Relaxed surfaces of LaMgGa (P-62m)

Miller indices refer to the conventional cell with roughly a = 7.6 Å, c = 4.6 Å. A slab's termination, or an adsorbate's site, needn't be the most stable one. Unless it was free, the lattice is the bulk crystal's, which may come from another functional.

A (0001) slab (6 Ga, 6 La and 6 Mg atoms), relaxed in RPBE with the first 9 atoms held:
18
Lattice="7.6813 0 0 -3.8406 6.6522 0 0 0 22.6588" pbc="T T F"
Ga 0 0 6.624
La 4.493 0 6.748
La 1.594 2.762 6.748
La -2.246 3.891 6.748
Mg 1.858 0 8.91
Mg -0.929 1.609 8.91
Ga 3.841 2.217 8.91
Ga 0 4.435 8.91
Mg 2.911 5.043 8.91
Ga 0 0 11.256
La 4.459 0 11.325
La 1.611 2.79 11.325
La -2.23 3.862 11.325
Ga 3.841 2.217 13.38
Ga 0 4.435 13.38
Mg 1.943 0 13.537
Mg -0.972 1.683 13.537
Mg 2.869 4.969 13.537

A (0001) slab (6 Ga, 6 La and 6 Mg atoms), relaxed in RPBE with the first 9 atoms held:
18
Lattice="7.6813 0 0 -3.8406 6.6522 0 0 0 22.6588" pbc="T T F"
Mg 1.952 0 6.682
Mg -0.976 1.69 6.682
Mg 2.865 4.962 6.682
Ga 3.841 2.217 6.841
Ga 0 4.435 6.841
Ga 0 0 8.91
La 4.435 0 8.91
La 1.623 2.812 8.91
La -2.217 3.841 8.91
Mg 1.851 0 11.284
Mg -0.925 1.603 11.284
Mg 2.915 5.049 11.284
Ga 3.841 2.217 11.36
Ga 0 4.435 11.36
La 4.499 0 13.473
La 1.591 2.756 13.473
La -2.25 3.896 13.473
Ga 0 0 13.577

A (0001) slab with N added as an adsorbate (6 Ga, 6 La, 6 Mg and 1 N atoms), relaxed in RPBE with the first 9 atoms held:
19
Lattice="7.6813 0 0 -3.8406 6.6522 0 0 0 22.6588" pbc="T T F"
Mg 1.952 0 6.682
Mg -0.976 1.69 6.682
Mg 2.865 4.962 6.682
Ga 3.841 2.217 6.841
Ga 0 4.435 6.841
Ga 0 0 8.91
La 4.435 0 8.91
La 1.623 2.812 8.91
La -2.217 3.841 8.91
Ga 3.842 2.216 11.078
Mg -0.906 1.644 11.271
Ga 0.003 4.432 11.343
Mg 2.871 5.042 11.271
Mg -1.959 6.615 11.27
Ga -3.835 6.65 13.441
La 4.529 0.133 13.58
La 1.7 2.662 13.578
La 5.306 3.85 13.575
N 3.847 2.215 14.112

A (0001) slab with N added as an adsorbate (6 Ga, 6 La, 6 Mg and 1 N atoms), relaxed in RPBE with the first 9 atoms held:
19
Lattice="7.6813 0 0 -3.8406 6.6522 0 0 0 22.6588" pbc="T T F"
Mg 1.952 0 6.682
Mg -0.976 1.69 6.682
Mg 2.865 4.962 6.682
Ga 3.841 2.217 6.841
Ga 0 4.435 6.841
Ga 0 0 8.91
La 4.435 0 8.91
La 1.623 2.812 8.91
La -2.217 3.841 8.91
Mg -0.922 1.598 11.295
Ga 3.781 2.22 11.325
Ga 0.028 4.487 11.325
Mg 2.919 5.009 11.264
Mg -1.956 6.629 11.264
La 4.678 0.17 13.496
La 1.354 2.686 13.496
La -2.138 3.704 13.481
N -0.938 1.625 13.588
Ga -3.73 6.46 13.6
